Relaxed structures: P42/mnm GeO2(100) on P63/m Si3N4(11-20)

3 cells of GeO2(100) on 1 of Si3N4(11-20), with [001] along [0001]; the film is strained by +0.9% and −0.3% in the plane and −0.4% along its normal. The learned potential PET-MAD placed the film on the substrate, for up to three pairs of terminations. DFT then relaxed up to 6 Å on each side of the interface, with the rest of the substrate held and the rest of the film rigid, and the same atoms of each slab alone.

The strained slab of P42/mnm GeO2(100) alone (24 Ge and 48 O atoms), relaxed in r2SCAN+rVV10:
72
Lattice="2.9027 0 0 0 13.1585 0 0 0 30.72" pbc="T T F"
O 2.164 3.349 6.717
O 2.164 7.736 6.717
O 2.164 12.122 6.717
Ge 0.713 2.834 7.686
Ge 0.713 7.22 7.686
Ge 0.714 11.607 7.686
O 2.169 1.761 8.468
O 2.168 6.147 8.467
O 2.169 10.534 8.467
O 0.716 4.036 9.064
O 0.716 8.422 9.064
O 0.716 12.808 9.064
Ge 2.168 0.558 9.883
Ge 2.168 4.944 9.883
Ge 2.168 9.33 9.884
O 0.717 1.406 10.735
O 0.717 5.793 10.735
O 0.717 10.178 10.735
O 2.168 3.599 11.218
O 2.168 7.985 11.218
O 2.168 12.371 11.217
Ge 0.717 2.754 12.074
Ge 0.717 7.14 12.074
Ge 0.717 11.526 12.074
O 2.169 1.926 12.95
O 2.169 6.312 12.95
O 2.169 10.698 12.95
O 0.718 4.12 13.389
O 0.718 8.506 13.389
O 0.718 12.892 13.389
Ge 2.169 0.56 14.266
Ge 2.169 4.946 14.266
Ge 2.169 9.332 14.266
O 0.718 1.388 15.14
O 0.718 5.775 15.14
O 0.718 10.161 15.14
O 2.169 3.581 15.581
O 2.169 7.967 15.581
O 2.169 12.353 15.581
Ge 0.717 2.754 16.455
Ge 0.717 7.14 16.455
Ge 0.717 11.526 16.455
O 2.169 1.926 17.331
O 2.169 6.312 17.331
O 2.169 10.698 17.331
O 0.718 4.12 17.77
O 0.718 8.506 17.77
O 0.718 12.892 17.77
Ge 2.169 0.56 18.647
Ge 2.169 4.946 18.647
Ge 2.169 9.332 18.647
O 0.717 1.404 19.504
O 0.717 5.79 19.504
O 0.717 10.177 19.504
O 2.169 3.598 19.985
O 2.169 7.984 19.985
O 2.169 12.37 19.985
Ge 0.717 2.75 20.838
Ge 0.717 7.136 20.838
Ge 0.717 11.522 20.838
O 2.168 1.841 21.656
O 2.168 6.228 21.656
O 2.168 10.614 21.656
O 0.717 3.952 22.252
O 0.717 8.339 22.252
O 0.717 12.725 22.252
Ge 2.165 0.639 23.034
Ge 2.165 5.026 23.034
Ge 2.165 9.412 23.034
O 0.713 1.154 24.003
O 0.713 5.541 24.003
O 0.713 9.927 24.003

The interface (24 Ge, 40 N, 48 O and 30 Si atoms), relaxed in r2SCAN+rVV10:
142
Lattice="2.9027 0 0 0 13.1585 0 0 0 53.76" pbc="T T F"
N 2.174 0.31 7.41
Si 0.723 1.399 7.403
Si 2.177 12.026 8.229
N 0.725 11.304 8.614
N 0.723 2.19 8.909
Si 2.175 2.754 9.745
N 0.726 8.762 9.923
N 2.178 4.4 9.963
Si 0.726 10.371 10.237
N 2.176 11.067 10.914
N 2.176 1.888 11.274
Si 0.725 7.73 11.272
N 2.176 6.799 11.384
Si 2.176 5.08 11.511
Si 0.725 1.514 12.13
N 0.725 4.628 12.381
Si 2.177 12.023 12.374
N 0.725 12.953 12.355
N 0.725 8.768 12.718
Si 2.177 9.241 13.508
N 0.726 2.193 13.725
N 2.177 10.965 13.725
Si 0.726 3.907 13.941
N 2.177 4.407 14.748
N 2.177 0.201 15.131
Si 0.726 1.149 15.102
N 2.177 8.551 15.096
Si 2.177 11.636 15.318
Si 0.726 8.101 15.932
Si 2.177 5.43 16.147
N 0.726 6.378 16.118
N 0.726 11.187 16.154
N 0.726 2.172 16.502
Si 2.177 2.672 17.309
N 2.177 4.386 17.524
N 0.726 8.772 17.524
Si 0.726 10.487 17.739
N 2.177 10.986 18.546
N 2.177 1.972 18.894
N 2.177 6.78 18.93
Si 0.726 7.729 18.901
Si 2.177 5.057 19.116
Si 0.726 1.522 19.73
Si 2.177 12.009 19.945
N 0.726 12.958 19.916
N 0.726 4.608 19.952
N 0.726 8.752 20.3
Si 2.177 9.251 21.107
N 0.725 2.212 21.308
N 2.177 10.968 21.331
Si 0.726 3.932 21.541
N 2.177 4.421 22.341
N 2.176 0.219 22.679
Si 0.725 1.157 22.657
N 2.177 8.537 22.696
Si 2.176 11.669 22.908
Si 0.725 8.078 23.561
N 0.725 6.361 23.741
Si 2.177 5.42 23.792
N 0.725 11.288 23.781
N 0.725 2.145 24.077
Si 2.176 2.705 24.832
N 0.725 8.795 25.127
N 2.176 4.365 25.159
Si 0.725 10.468 25.303
N 2.176 11.012 26.167
N 2.176 1.817 26.392
Si 0.724 1.46 27.177
Si 2.175 11.999 27.516
N 0.724 12.931 27.695
O 0.725 2.306 28.637
O 2.174 11.025 28.955
O 2.171 6.565 29.067
Ge 0.72 6.02 29.991
Ge 0.722 10.275 29.989
Ge 0.722 1.568 30.174
O 2.174 0.593 30.59
O 2.172 4.925 30.802
O 2.173 9.349 30.769
O 0.723 11.629 31.3
O 0.722 2.821 31.415
O 0.722 7.225 31.401
Ge 2.173 8.1 32.242
Ge 2.174 12.427 32.242
Ge 2.173 3.781 32.262
O 0.722 0.227 32.978
O 0.722 4.601 33.097
O 0.722 9.002 33.062
O 2.173 2.386 33.559
O 2.173 6.78 33.579
O 2.173 11.161 33.574
Ge 0.722 1.542 34.447
Ge 0.722 5.928 34.447
Ge 0.722 10.314 34.447
O 2.173 0.714 35.323
O 2.173 5.101 35.323
O 2.173 9.487 35.323
O 0.722 2.908 35.762
O 0.722 7.294 35.762
O 0.722 11.68 35.762
Ge 2.174 3.734 36.639
Ge 2.174 8.12 36.639
Ge 2.174 12.507 36.639
O 0.722 0.177 37.513
O 0.722 4.563 37.513
O 0.722 8.949 37.513
O 2.173 2.369 37.954
O 2.173 6.755 37.954
O 2.173 11.141 37.954
Ge 0.722 1.542 38.829
Ge 0.722 5.928 38.829
Ge 0.722 10.314 38.829
O 2.173 0.714 39.704
O 2.173 5.101 39.704
O 2.173 9.487 39.704
O 0.722 2.908 40.144
O 0.722 7.294 40.144
O 0.722 11.68 40.144
Ge 2.174 3.734 41.02
Ge 2.174 8.12 41.02
Ge 2.174 12.507 41.02
O 0.722 0.192 41.877
O 0.722 4.579 41.877
O 0.722 8.965 41.877
O 2.174 2.386 42.358
O 2.174 6.772 42.358
O 2.174 11.158 42.358
Ge 0.722 1.538 43.211
Ge 0.722 5.924 43.211
Ge 0.722 10.31 43.211
O 2.172 0.629 44.029
O 2.172 5.016 44.029
O 2.172 9.402 44.029
O 0.722 2.74 44.626
O 0.722 7.127 44.626
O 0.722 11.513 44.626
Ge 2.169 3.814 45.407
Ge 2.169 8.2 45.407
Ge 2.169 12.586 45.407
O 0.718 4.329 46.377
O 0.718 8.715 46.377
O 0.718 13.101 46.377
